Relaxed point defects in CaZr2O5 (Cmcm)

Each is one defect in a periodic cell, named by the atoms that it adds and removes. Nearby atoms may have rearranged, and its site needn't be the most stable one. Unless it was free, the lattice is the bulk crystal's, which may come from another functional.

One O vacancy (Ca10O49Zr20, charge +2), loosely relaxed in r2SCAN:
79
Lattice="0 -10.7801 0 0 0 11.0036 -9.9562 -5.3901 0" pbc="T T T"
O -7.943 -7.56 0.645
O -2.015 -2.17 0.644
O -5.971 -12.861 0.658
Zr -7.929 -12.228 0.732
Zr -3.985 -12.22 0.726
O 0 -7.624 0.668
O -3.987 -7.47 0.659
Zr -5.971 -6.831 0.726
Zr -2.028 -6.838 0.731
Zr 0 -1.772 0.722
O -7.992 -10.303 1.157
O -3.884 -10.292 1.157
O -6.068 -4.903 1.158
O -1.959 -4.914 1.156
O -7.972 -12.943 2.743
O -3.981 -12.931 2.744
O -1.985 -7.551 2.743
O -5.975 -7.542 2.744
O -0.001 -2.128 2.727
Ca -7.919 -8.751 2.769
Ca -3.993 -8.727 2.751
Ca -0.001 -8.638 2.803
Ca -2.037 -3.361 2.769
Ca -5.963 -3.336 2.751
O -7.987 -10.276 4.346
O -3.996 -10.288 4.328
O 0 -10.29 4.282
O -5.96 -4.898 4.327
O -1.969 -4.886 4.346
O -5.972 -12.862 4.84
Zr -7.943 -12.201 4.785
Zr -3.983 -12.212 4.778
O -7.98 -7.48 4.836
O -3.985 -7.472 4.84
O -0.001 -7.481 4.804
Zr -5.973 -6.822 4.778
Zr -2.014 -6.811 4.786
O -1.978 -2.09 4.836
Zr 0 -1.442 4.819
O -7.97 -14.069 6.138
Zr -0.001 -9.311 6.141
O -1.988 -8.679 6.139
Zr -3.992 -9.354 6.208
Zr -7.965 -9.323 6.22
O -5.982 -8.691 6.153
Zr -5.967 -3.963 6.207
Zr -1.994 -3.933 6.219
O -3.975 -3.301 6.153
O -0.001 -3.238 6.212
O -7.956 -11.252 6.657
O -3.964 -11.278 6.66
O -5.995 -5.887 6.66
O -2.003 -5.862 6.657
O -0.002 -0.452 6.681
Ca -7.887 -12.804 8.203
Ca -3.996 -12.844 8.24
O -3.988 -8.651 8.24
O 0 -8.552 8.202
Ca -5.962 -7.453 8.24
Ca -2.07 -7.414 8.204
O -5.97 -3.261 8.241
O -7.988 -8.596 8.272
O -1.97 -3.205 8.272
Ca -0.001 -2.022 8.268
O -7.973 -11.302 9.834
O -3.992 -11.295 9.835
O -5.974 -5.905 9.836
O -1.991 -5.911 9.833
Zr -0.002 -9.083 10.123
O -7.955 -14.043 10.319
Zr -7.904 -9.384 10.253
Zr -3.978 -9.368 10.262
O -5.953 -8.731 10.34
O -2.002 -8.652 10.317
Zr -5.98 -3.979 10.263
Zr -2.054 -3.993 10.252
O -4.004 -3.341 10.341
O 0 -3.299 10.348
O 0 -0.227 10.491

One O vacancy (Ca10O49Zr20, charge +1, atomic moments summing to 0.4 μB), loosely relaxed in r2SCAN:
79
Lattice="0 -10.7801 0 0 0 11.0036 -9.9562 -5.3901 0" pbc="T T T"
O -5.977 -12.864 0.653
Zr -7.955 -12.227 0.724
Zr -3.987 -12.217 0.727
O 0 -7.581 0.654
O -7.965 -7.502 0.663
O -3.98 -7.475 0.653
Zr -5.969 -6.827 0.727
Zr -2.001 -6.838 0.724
O -1.992 -2.112 0.662
Zr 0 -1.558 0.731
O -7.991 -10.299 1.165
O -3.966 -10.289 1.164
O -5.989 -4.899 1.164
O -1.963 -4.909 1.165
O -7.979 -12.947 2.742
O -3.983 -12.933 2.749
Ca -0.001 -8.724 2.744
O -1.978 -7.556 2.742
O -5.973 -7.543 2.748
O 0 -2.117 2.74
Ca -7.948 -8.73 2.76
Ca -3.985 -8.723 2.752
Ca -5.972 -3.332 2.752
Ca -2.008 -3.34 2.76
O -7.984 -10.28 4.34
O -3.99 -10.286 4.334
O 0 -10.286 4.316
O -5.967 -4.896 4.334
O -1.97 -4.89 4.341
O -5.976 -12.863 4.844
Zr -7.959 -12.208 4.777
Zr -3.983 -12.214 4.782
O -7.972 -7.479 4.844
O -3.981 -7.473 4.844
O 0 -7.494 4.807
Zr -5.973 -6.824 4.781
Zr -1.997 -6.818 4.777
O -1.985 -2.088 4.844
Zr 0 -1.439 4.807
O -7.969 -14.072 6.153
Zr -7.971 -9.332 6.226
Zr -3.989 -9.347 6.217
Zr -0.001 -9.324 6.172
O -5.98 -8.691 6.156
O -1.989 -8.681 6.153
Zr -5.971 -3.957 6.217
Zr -1.988 -3.942 6.226
O -3.978 -3.302 6.156
O -0.001 -3.264 6.182
O -7.972 -11.264 6.661
O -3.974 -11.274 6.666
O -5.985 -5.884 6.666
O -1.989 -5.874 6.66
O -0.002 -0.465 6.675
Ca -7.924 -12.819 8.231
Ca -3.983 -12.843 8.249
O -3.991 -8.636 8.25
O -0.001 -8.589 8.245
Ca -5.976 -7.453 8.249
Ca -2.034 -7.429 8.231
O -5.968 -3.246 8.25
O -7.983 -8.612 8.267
O -1.975 -3.221 8.267
Ca -0.001 -2.008 8.287
O -7.982 -11.282 9.838
O -3.984 -11.285 9.839
O -5.975 -5.894 9.839
O -1.98 -5.892 9.838
O 0 -0.416 10.017
Zr -0.001 -9.235 10.176
O -7.961 -14.079 10.335
Zr -7.949 -9.356 10.277
Zr -3.989 -9.358 10.275
O -1.996 -8.688 10.335
Zr -5.97 -3.967 10.274
Zr -2.01 -3.966 10.276
O -5.974 -8.708 10.351
O -3.983 -3.319 10.352
O 0 -3.258 10.37

One Ca vacancy (Ca9O50Zr20, charge -2), loosely relaxed in r2SCAN:
79
Lattice="0 -10.7801 0 0 0 11.0036 -9.9562 -5.3901 0" pbc="T T T"
O -0.001 -7.376 0.484
O -5.97 -12.894 0.639
O -3.989 -7.504 0.639
Zr -3.995 -12.229 0.718
O -7.961 -7.469 0.658
Zr -5.964 -6.84 0.718
O -1.999 -2.079 0.66
Zr -0.001 -1.385 0.737
Zr -8.007 -12.235 0.77
Zr -1.95 -6.846 0.769
O -9.952 -15.668 1.161
O -8.019 -10.278 1.163
O -4.039 -10.299 1.17
O -5.92 -4.909 1.17
O -1.938 -4.888 1.162
O -7.869 -12.788 2.752
Ca -7.977 -8.718 2.752
Ca -3.943 -8.72 2.752
O -5.963 -7.561 2.751
O -2.091 -7.397 2.752
Ca -6.016 -3.329 2.752
Ca -1.98 -3.328 2.752
O -3.995 -2.172 2.752
O -0.001 -2.172 2.752
O -8.018 -10.278 4.342
O -4.038 -10.299 4.333
O -0.003 -10.279 4.344
O -5.919 -4.909 4.334
O -1.935 -4.888 4.342
Zr -8.007 -12.236 4.734
Zr -1.95 -6.846 4.734
Zr -3.995 -12.229 4.785
O -7.96 -7.468 4.845
Zr -5.964 -6.84 4.785
O -1.999 -2.078 4.845
Zr -0.001 -1.386 4.767
O -5.97 -12.893 4.865
O -3.989 -7.503 4.865
O -0.001 -7.376 5.021
O -7.953 -14.102 6.142
O -2.007 -8.712 6.143
Zr -7.971 -9.361 6.22
Zr -3.984 -9.342 6.214
Zr -0.003 -9.346 6.155
O -5.979 -8.692 6.164
Zr -5.977 -3.951 6.214
Zr -1.99 -3.971 6.221
O -3.98 -3.302 6.163
O -0.001 -3.324 6.178
O -7.877 -11.274 6.672
O -3.966 -11.278 6.67
O -5.995 -5.888 6.669
O -2.087 -5.884 6.671
O -0.001 -0.5 6.681
Ca -7.986 -12.855 8.253
Ca -3.981 -12.848 8.253
O -7.964 -8.623 8.254
O -3.986 -8.636 8.254
O -0.003 -8.639 8.255
Ca -5.979 -7.458 8.253
Ca -1.974 -7.464 8.253
O -5.974 -3.246 8.253
O -1.996 -3.232 8.254
Ca -0.002 -2.064 8.253
O -7.877 -11.275 9.836
O -3.965 -11.278 9.837
O -5.994 -5.888 9.838
O -2.084 -5.884 9.836
O -0.007 -0.5 9.826
Zr -7.971 -9.361 10.287
Zr -3.984 -9.342 10.293
O -5.978 -8.692 10.343
Zr -5.977 -3.951 10.293
Zr -1.99 -3.97 10.287
O -3.98 -3.301 10.343
O -0.001 -3.324 10.33
O -7.953 -14.102 10.363
Zr -0.002 -9.346 10.351
O -2.007 -8.711 10.365

One Ca vacancy (Ca9O50Zr20, charge -1, atomic moments summing to 0.9 μB), loosely relaxed in r2SCAN:
79
Lattice="0 -10.7801 0 0 0 11.0036 -9.9562 -5.3901 0" pbc="T T T"
O -0.001 -7.379 0.492
O -5.969 -12.89 0.637
O -3.99 -7.501 0.636
Zr -3.998 -12.225 0.714
O -7.967 -7.473 0.663
Zr -5.96 -6.835 0.715
O -1.993 -2.083 0.663
Zr -0.001 -1.404 0.691
Zr -8.002 -12.229 0.768
Zr -1.955 -6.84 0.768
O -8.048 -10.275 1.151
O -4.057 -10.297 1.169
O -0.001 -10.296 1.176
O -5.901 -4.907 1.169
O -1.91 -4.885 1.151
Ca -7.944 -8.741 2.733
Ca -3.951 -8.723 2.747
O -5.962 -7.556 2.749
Ca -2.014 -3.351 2.733
Ca -6.007 -3.332 2.747
O -3.996 -2.166 2.749
O -7.865 -12.791 2.752
O -2.094 -7.401 2.753
O -0.001 -2.182 2.764
O -8.043 -10.282 4.343
O -4.034 -10.298 4.335
O -5.924 -4.907 4.335
O -1.914 -4.892 4.343
O 0 -10.374 4.494
Zr -7.99 -12.231 4.726
Zr -1.968 -6.841 4.726
Zr -0.001 -1.608 4.745
Zr -4.001 -12.228 4.779
O -7.946 -7.522 4.833
Zr -5.957 -6.839 4.779
O -2.013 -2.131 4.832
O -5.968 -12.887 4.861
O -3.991 -7.498 4.862
O -0.001 -7.419 5.011
O -7.945 -14.065 6.161
Zr -7.941 -9.372 6.231
Zr -3.981 -9.349 6.221
O -5.97 -8.705 6.168
O -2.015 -8.674 6.161
Zr -5.979 -3.958 6.22
Zr -2.019 -3.981 6.231
O -3.989 -3.314 6.167
O -0.002 -3.292 6.16
Zr -0.003 -9.182 6.263
O -0.002 -0.43 6.552
O -7.864 -11.279 6.673
O -3.933 -11.285 6.665
O -6.027 -5.894 6.664
O -2.097 -5.888 6.673
O -7.979 -8.608 8.239
O -1.982 -3.218 8.239
Ca -0.003 -2.034 8.228
Ca -7.943 -12.832 8.277
Ca -3.982 -12.845 8.255
O -3.993 -8.639 8.257
O -0.002 -8.607 8.252
Ca -5.978 -7.454 8.255
Ca -2.016 -7.441 8.278
O -5.967 -3.25 8.257
O -7.86 -11.263 9.839
O -3.947 -11.278 9.837
O -6.014 -5.888 9.838
O -2.101 -5.873 9.84
O -0.001 -0.478 9.811
Zr -7.97 -9.351 10.28
Zr -3.987 -9.344 10.295
O -5.984 -8.69 10.34
Zr -5.973 -3.954 10.295
Zr -1.991 -3.961 10.281
O -3.975 -3.3 10.34
O -0.002 -3.287 10.297
O -7.956 -14.097 10.368
Zr -0.002 -9.331 10.406
O -2.003 -8.708 10.369

One Zr vacancy (Ca10O50Zr19, charge -4), loosely relaxed in r2SCAN:
79
Lattice="0 -10.7801 0 0 0 11.0036 -9.9562 -5.3901 0" pbc="T T T"
O -5.938 -12.867 0.647
O -7.963 -7.49 0.618
O -4.017 -7.477 0.646
O -1.993 -2.1 0.62
Zr -7.953 -12.251 0.735
Zr -3.959 -12.222 0.721
O 0 -7.451 0.687
Zr -2.001 -6.861 0.735
Zr -5.995 -6.832 0.72
Zr -9.954 -6.832 0.782
O -9.94 -15.706 1.23
O -7.951 -10.312 1.171
O -4.047 -10.296 1.174
O -5.905 -4.905 1.172
O -2.003 -4.922 1.171
O -7.902 -12.964 2.719
Ca -4.029 -8.701 2.746
O -9.955 -7.701 2.653
O -2.052 -7.573 2.718
O -6.021 -7.533 2.713
Ca -5.926 -3.311 2.746
O -3.933 -2.145 2.714
Ca -7.985 -8.741 2.771
Ca 0.001 -8.695 2.825
Ca -1.969 -3.352 2.773
O -0.034 -10.407 4.046
O -4.002 -10.273 4.315
O -5.962 -4.882 4.314
O -7.76 -10.288 4.356
O -2.199 -4.9 4.357
O 0.001 -7.111 4.59
O -5.879 -12.849 4.748
O -4.077 -7.458 4.746
Zr -7.971 -12.257 4.828
Zr -3.938 -12.199 4.799
O -7.963 -7.512 4.828
Zr -1.984 -6.87 4.829
Zr -6.017 -6.809 4.798
O -1.993 -2.125 4.835
Zr -0.002 -1.268 4.915
O -7.8 -13.91 6.111
O -2.159 -8.519 6.114
Zr -7.964 -9.346 6.193
Zr -3.962 -9.293 6.179
O -5.968 -8.634 6.199
Zr -1.994 -3.958 6.195
Zr -5.995 -3.904 6.179
O -0.001 -3.496 6.185
O -3.989 -3.245 6.199
O -7.961 -11.253 6.693
O -3.957 -11.251 6.664
O -9.938 -6.06 6.698
O -5.994 -5.861 6.663
O -1.989 -5.865 6.694
Ca -8.025 -12.918 8.188
Ca -3.971 -12.835 8.244
Ca -1.931 -7.528 8.19
Ca -5.986 -7.444 8.244
O -7.946 -8.64 8.282
O -4.005 -8.636 8.291
O -5.952 -3.245 8.29
O -2.011 -3.249 8.282
Ca -0.001 -2.068 8.266
O 0 -8.385 8.624
O -7.896 -11.311 9.828
O -3.96 -11.273 9.83
O -6 -5.882 9.83
O -2.062 -5.92 9.829
O -0.011 -0.512 9.868
Zr -7.965 -9.383 10.271
Zr -3.992 -9.34 10.277
Zr -0.001 -9.347 10.312
Zr -1.991 -3.992 10.272
Zr -5.966 -3.948 10.277
O -5.984 -8.698 10.358
O 0.001 -3.391 10.362
O -3.971 -3.307 10.359
O -7.922 -14.126 10.457
O -2.034 -8.737 10.459

One Zr vacancy (Ca10O50Zr19, charge -3, atomic moments summing to 0.8 μB), loosely relaxed in r2SCAN:
79
Lattice="0 -10.7801 0 0 0 11.0036 -9.9562 -5.3901 0" pbc="T T T"
O -5.936 -12.86 0.646
O -7.971 -7.5 0.636
O -4.02 -7.47 0.646
O -1.986 -2.11 0.637
Zr -7.946 -12.249 0.731
Zr -3.958 -12.218 0.721
O 0.001 -7.467 0.705
Zr -2.008 -6.86 0.731
Zr -5.996 -6.828 0.72
Zr 0.001 -1.454 0.769
O -7.972 -10.308 1.155
O -4.055 -10.295 1.174
O -5.896 -4.904 1.173
O -1.981 -4.919 1.155
O -9.95 -15.735 1.307
O -7.908 -12.958 2.724
Ca -4.024 -8.7 2.745
O -2.046 -7.568 2.724
O -6.016 -7.533 2.717
Ca -5.931 -3.31 2.745
O 0 -2.299 2.704
O -3.939 -2.145 2.718
Ca -9.955 -14.043 2.825
Ca -7.955 -8.765 2.756
Ca -2.001 -3.377 2.757
O -0.011 -10.424 4.129
O -3.996 -10.273 4.314
O -5.964 -4.883 4.314
O -7.776 -10.288 4.365
O -2.184 -4.9 4.366
O -9.955 -12.535 4.598
O -5.886 -12.846 4.76
Zr -7.972 -12.259 4.834
Zr -3.953 -12.196 4.793
O -7.96 -7.526 4.81
O -4.07 -7.455 4.759
Zr -1.981 -6.87 4.835
Zr -6.003 -6.806 4.793
O -1.997 -2.138 4.812
Zr -0.001 -1.446 4.806
O -7.808 -13.916 6.113
O -2.149 -8.526 6.116
Zr -7.952 -9.347 6.203
Zr -3.956 -9.3 6.186
O -5.973 -8.647 6.198
Zr -2.004 -3.958 6.203
Zr -6.001 -3.909 6.187
O 0 -3.378 6.163
O -3.983 -3.257 6.197
O -9.952 -5.995 6.564
O -3.937 -11.258 6.662
O -8.004 -11.248 6.702
O -6.016 -5.868 6.661
O -1.947 -5.859 6.703
Ca -8.04 -12.928 8.193
Ca -3.981 -12.832 8.246
Ca -1.917 -7.538 8.195
Ca -5.975 -7.442 8.247
O -7.968 -8.602 8.267
O -3.996 -8.636 8.289
O -5.961 -3.246 8.289
O -1.99 -3.214 8.267
Ca -0.002 -2.012 8.256
O 0 -8.447 8.635
O -7.911 -11.307 9.821
O -3.941 -11.272 9.833
O -6.02 -5.881 9.833
O -2.048 -5.917 9.822
O -0.004 -0.504 9.892
Zr -7.969 -9.377 10.26
Zr -3.994 -9.339 10.279
O -5.991 -8.7 10.35
Zr -1.988 -3.987 10.26
Zr -5.965 -3.948 10.279
O 0 -3.35 10.33
Zr -0.001 -9.331 10.354
O -3.965 -3.309 10.35
O -7.923 -14.122 10.474
O -2.034 -8.733 10.475

One interstitial O atom (Ca10O51Zr20, charge -2), loosely relaxed in r2SCAN:
81
Lattice="0 -10.7801 0 0 0 11.0036 -9.9562 -5.3901 0" pbc="T T T"
O -9.955 -12.881 0.632
O -5.971 -12.88 0.632
O -7.963 -7.497 0.588
O -3.979 -7.467 0.624
O -1.99 -2.077 0.624
Zr -7.962 -12.246 0.701
Zr -3.983 -12.207 0.732
Zr -9.946 -6.847 0.676
Zr -5.979 -6.846 0.675
Zr -1.984 -6.818 0.733
O -7.962 -10.321 1.133
O -0.025 -10.305 1.131
O -5.942 -4.914 1.13
O -3.996 -10.276 1.162
O -1.968 -4.887 1.161
O -7.962 -12.964 2.712
O -3.977 -12.924 2.724
Ca -7.963 -8.803 2.738
O -9.928 -7.577 2.66
O -5.998 -7.575 2.66
O -1.99 -7.536 2.724
Ca -9.941 -14.166 2.761
Ca -4 -8.698 2.766
Ca -5.981 -3.382 2.76
Ca -1.97 -3.309 2.766
O -7.965 -5.595 3.901
O -7.964 -10.389 4.308
O -4.029 -10.294 4.317
O -1.942 -4.903 4.318
O -0.558 -10.183 4.368
O -5.413 -4.787 4.367
Zr -9.665 -6.606 4.572
Zr -6.268 -6.596 4.566
O -5.947 -12.879 4.844
Zr -7.962 -12.282 4.773
Zr -3.902 -12.222 4.799
O -4.027 -7.491 4.817
O -0.022 -7.493 4.842
Zr -2.067 -6.832 4.8
O -1.938 -2.096 4.818
O -7.963 -7.829 4.866
O -7.962 -14.109 6.124
Zr -7.963 -9.42 6.225
Zr -4.022 -9.306 6.167
Zr -0.043 -9.325 6.178
O -2.025 -8.618 6.22
Zr -5.924 -3.934 6.177
Zr -1.949 -3.917 6.168
O -3.941 -3.226 6.218
O -9.946 -8.818 6.272
O -5.981 -8.823 6.275
O -6.229 -5.869 6.55
O -9.696 -5.871 6.551
O -7.965 -11.373 6.655
O -3.879 -11.245 6.659
O -2.082 -5.856 6.661
Ca -7.963 -12.902 8.232
Ca -3.962 -12.817 8.242
O -0.022 -8.636 8.247
Ca -9.93 -7.432 8.163
Ca -5.996 -7.432 8.162
Ca -2.005 -7.428 8.242
O -5.945 -3.244 8.245
O -7.964 -8.634 8.271
O -3.988 -8.586 8.272
O -1.98 -3.195 8.272
O -7.966 -11.302 9.803
O -3.985 -11.259 9.832
O -5.962 -5.882 9.785
O -1.986 -5.87 9.832
O -0.011 -0.494 9.786
Zr -7.963 -9.359 10.24
O -7.963 -14.111 10.333
Zr -0.015 -9.35 10.26
Zr -3.987 -9.327 10.254
O -9.949 -8.7 10.328
O -5.977 -8.699 10.327
O -1.991 -8.69 10.345
Zr -5.955 -3.959 10.259
Zr -1.985 -3.938 10.254
O -3.978 -3.3 10.345

One interstitial O atom (Ca10O51Zr20, charge -1, atomic moments summing to 0.9 μB), loosely relaxed in r2SCAN:
81
Lattice="0 -10.7801 0 0 0 11.0036 -9.9562 -5.3901 0" pbc="T T T"
O -5.969 -12.881 0.636
O -7.963 -7.495 0.615
O -3.975 -7.47 0.618
O -0.001 -7.491 0.637
O -1.994 -2.079 0.619
Zr -7.962 -12.248 0.704
Zr -3.981 -12.206 0.709
Zr -9.95 -6.843 0.701
Zr -5.974 -6.842 0.7
Zr -1.986 -6.817 0.71
O -7.96 -10.321 1.143
O -3.979 -10.277 1.148
O -0.003 -10.297 1.139
O -5.962 -4.906 1.138
O -1.986 -4.886 1.147
O -7.963 -12.998 2.726
O -3.975 -12.908 2.727
Ca -0.031 -8.753 2.748
Ca -7.962 -8.749 2.725
Ca -3.978 -8.708 2.744
O -5.96 -7.574 2.686
O -1.993 -7.517 2.727
Ca -5.938 -3.361 2.747
Ca -1.99 -3.317 2.744
O -0.009 -2.186 2.686
O -7.965 -5.848 4.01
O -7.965 -10.354 4.302
O -4.022 -10.276 4.319
O -1.949 -4.885 4.319
O -0.474 -10.231 4.361
O -5.497 -4.839 4.359
Zr -9.852 -6.732 4.698
Zr -6.07 -6.73 4.697
O -5.955 -12.876 4.831
Zr -7.963 -12.26 4.75
Zr -3.942 -12.202 4.782
O -7.959 -7.744 4.815
O -4.005 -7.466 4.819
O -0.016 -7.487 4.83
Zr -2.027 -6.811 4.783
O -1.966 -2.076 4.819
O -7.963 -14.109 6.091
Zr -7.963 -9.391 6.202
Zr -4.007 -9.307 6.183
Zr -0.035 -9.33 6.184
O -9.942 -8.695 6.159
O -5.983 -8.699 6.163
O -2.024 -8.629 6.19
Zr -5.935 -3.94 6.184
Zr -1.963 -3.917 6.182
O -3.946 -3.24 6.189
O -7.963 -11.329 6.646
O -9.757 -5.869 6.607
O -6.165 -5.869 6.607
O -3.941 -11.241 6.658
O -2.027 -5.851 6.659
Ca -7.964 -12.88 8.226
Ca -3.969 -12.824 8.236
O -7.963 -8.664 8.244
O -4 -8.597 8.248
O -0.015 -8.633 8.23
Ca -9.924 -7.44 8.202
Ca -6.001 -7.441 8.202
Ca -2 -7.434 8.236
O -5.956 -3.241 8.23
O -1.969 -3.206 8.246
O -7.966 -11.303 9.814
O -3.995 -11.261 9.821
O -5.962 -5.885 9.803
O -1.978 -5.87 9.821
O -0.01 -0.496 9.804
O -7.963 -14.102 10.323
Zr -7.963 -9.365 10.259
Zr -0.01 -9.352 10.259
Zr -3.987 -9.329 10.255
O -9.945 -8.697 10.33
O -5.98 -8.697 10.33
O -1.991 -8.691 10.328
Zr -5.961 -3.961 10.259
Zr -1.983 -3.938 10.254
O -3.978 -3.301 10.328

One interstitial Zr atom (Ca10O50Zr21, charge +4), loosely relaxed in r2SCAN:
81
Lattice="0 -10.7801 0 0 0 11.0036 -9.9562 -5.3901 0" pbc="T T T"
Zr -5.949 -6.9 0.589
Zr -0.042 -1.511 0.592
O -5.979 -12.94 0.655
Zr -7.973 -12.254 0.705
Zr -3.986 -12.218 0.717
O -3.997 -7.493 0.685
O -0.012 -7.549 0.657
O -7.975 -7.442 0.721
Zr -2.005 -6.829 0.719
O -1.996 -2.102 0.683
O -7.97 -10.323 1.109
O -4.015 -10.289 1.154
O -1.983 -4.9 1.155
O -9.399 -15.78 1.305
O -6.553 -4.997 1.306
O -7.973 -12.97 2.735
Ca -7.977 -8.918 2.736
Ca -4.029 -8.724 2.737
Ca -0.07 -8.659 2.737
O -2.032 -7.558 2.737
O -9.742 -7.335 2.736
O -6.218 -7.326 2.736
Zr -7.967 -5.739 2.724
Ca -5.918 -3.267 2.739
Ca -1.962 -3.333 2.738
O -3.958 -2.164 2.737
O -9.395 -15.784 4.164
O -6.553 -5.003 4.164
O -4.013 -10.289 4.32
O -1.983 -4.901 4.319
O -7.972 -10.325 4.361
O -5.978 -12.94 4.819
Zr -7.973 -12.253 4.772
Zr -3.984 -12.218 4.759
O -0.012 -7.55 4.817
O -7.974 -7.466 4.772
O -3.999 -7.493 4.788
Zr -2.007 -6.83 4.758
O -1.995 -2.102 4.791
Zr -5.953 -6.9 4.881
Zr -0.038 -1.513 4.878
O -5.99 -8.664 6.148
O -1.985 -8.72 6.109
O -4.007 -3.328 6.113
O -0.003 -3.277 6.146
Zr -9.941 -14.675 6.228
O -7.974 -14.029 6.204
Zr -7.974 -9.372 6.245
Zr -3.972 -9.378 6.219
Zr -2.022 -3.99 6.219
Zr -6.007 -3.892 6.23
O -3.982 -11.297 6.645
O -2.008 -5.909 6.644
O -5.836 -5.831 6.593
O -0.159 -0.443 6.59
O -7.973 -11.277 6.662
Ca -7.977 -12.805 8.237
Ca -3.965 -12.839 8.239
O -0.004 -8.661 8.238
O -7.976 -8.581 8.238
O -3.997 -8.644 8.24
Ca -2.024 -7.451 8.238
Ca -5.949 -7.414 8.238
O -5.988 -3.266 8.237
O -1.995 -3.257 8.24
Ca -0.046 -2.023 8.236
O -7.979 -11.276 9.812
O -3.982 -11.297 9.834
O -2.005 -5.909 9.835
O -5.832 -5.83 9.884
O -0.161 -0.443 9.884
Zr -9.942 -14.674 10.245
Zr -7.975 -9.375 10.228
Zr -6.007 -3.889 10.243
O -7.975 -14.026 10.273
Zr -3.97 -9.378 10.258
O -5.993 -8.66 10.333
Zr -2.022 -3.99 10.258
O 0 -3.274 10.334
O -1.984 -8.72 10.37
O -4.007 -3.329 10.367

One interstitial Zr atom (Ca10O50Zr21, charge +3, atomic moments summing to 0.7 μB), loosely relaxed in r2SCAN:
81
Lattice="0 -10.7801 0 0 0 11.0036 -9.9562 -5.3901 0" pbc="T T T"
O -9.952 -12.924 0.648
O -5.995 -12.924 0.647
Zr -5.927 -6.895 0.6
Zr -0.064 -1.505 0.601
Zr -7.973 -12.212 0.693
Zr -4.004 -12.23 0.72
O -3.971 -7.508 0.672
O -7.974 -7.413 0.725
Zr -1.986 -6.841 0.72
O -2.021 -2.118 0.671
O -7.97 -10.277 1.105
O -9.487 -15.772 1.247
O -4.012 -10.299 1.157
O -6.463 -4.992 1.247
O -1.977 -4.909 1.156
Ca -9.948 -14.052 2.737
O -7.974 -12.827 2.736
Ca -7.973 -8.84 2.735
Ca -4.008 -8.723 2.737
O -1.999 -7.571 2.737
O -9.847 -7.346 2.736
O -6.103 -7.342 2.736
Zr -7.974 -5.758 2.734
Ca -6 -3.272 2.736
Ca -1.984 -3.335 2.737
O -3.991 -2.182 2.737
O -9.486 -15.774 4.225
O -6.464 -4.993 4.225
O -4.013 -10.299 4.318
O -1.978 -4.91 4.319
O -7.974 -10.277 4.367
O -9.952 -12.924 4.826
O -5.996 -12.924 4.826
Zr -7.974 -12.212 4.78
Zr -4.005 -12.231 4.755
O -3.972 -7.507 4.802
O -7.975 -7.419 4.751
Zr -1.987 -6.842 4.755
O -2.021 -2.118 4.804
Zr -5.929 -6.895 4.871
Zr -0.064 -1.506 4.871
O -5.983 -8.67 6.146
O -1.976 -8.729 6.108
O -4.018 -3.339 6.108
O -0.011 -3.281 6.146
Zr -9.935 -14.701 6.214
O -7.975 -14.031 6.198
Zr -7.975 -9.351 6.244
Zr -3.964 -9.387 6.216
Zr -2.03 -3.997 6.216
Zr -6.016 -3.92 6.213
O -3.994 -11.307 6.646
O -5.81 -5.853 6.614
O -2 -5.917 6.646
O -0.182 -0.463 6.614
O -7.975 -11.254 6.676
O -9.95 -14.065 8.238
Ca -3.993 -12.859 8.239
Ca -7.975 -12.82 8.238
O -3.979 -8.66 8.239
O -7.974 -8.555 8.238
Ca -2 -7.468 8.239
Ca -5.931 -7.426 8.238
O -6 -3.284 8.238
O -2.014 -3.269 8.239
Ca -0.062 -2.037 8.238
O -7.978 -11.255 9.799
O -3.994 -11.307 9.833
O -2 -5.917 9.833
O -5.809 -5.852 9.861
O -0.182 -0.462 9.862
Zr -7.975 -9.353 10.23
Zr -9.934 -14.7 10.264
O -7.974 -14.031 10.278
Zr -3.963 -9.386 10.262
O -5.983 -8.669 10.33
Zr -2.03 -3.996 10.262
Zr -6.015 -3.92 10.264
O -0.009 -3.279 10.331
O -1.975 -8.728 10.372
O -4.017 -3.339 10.371
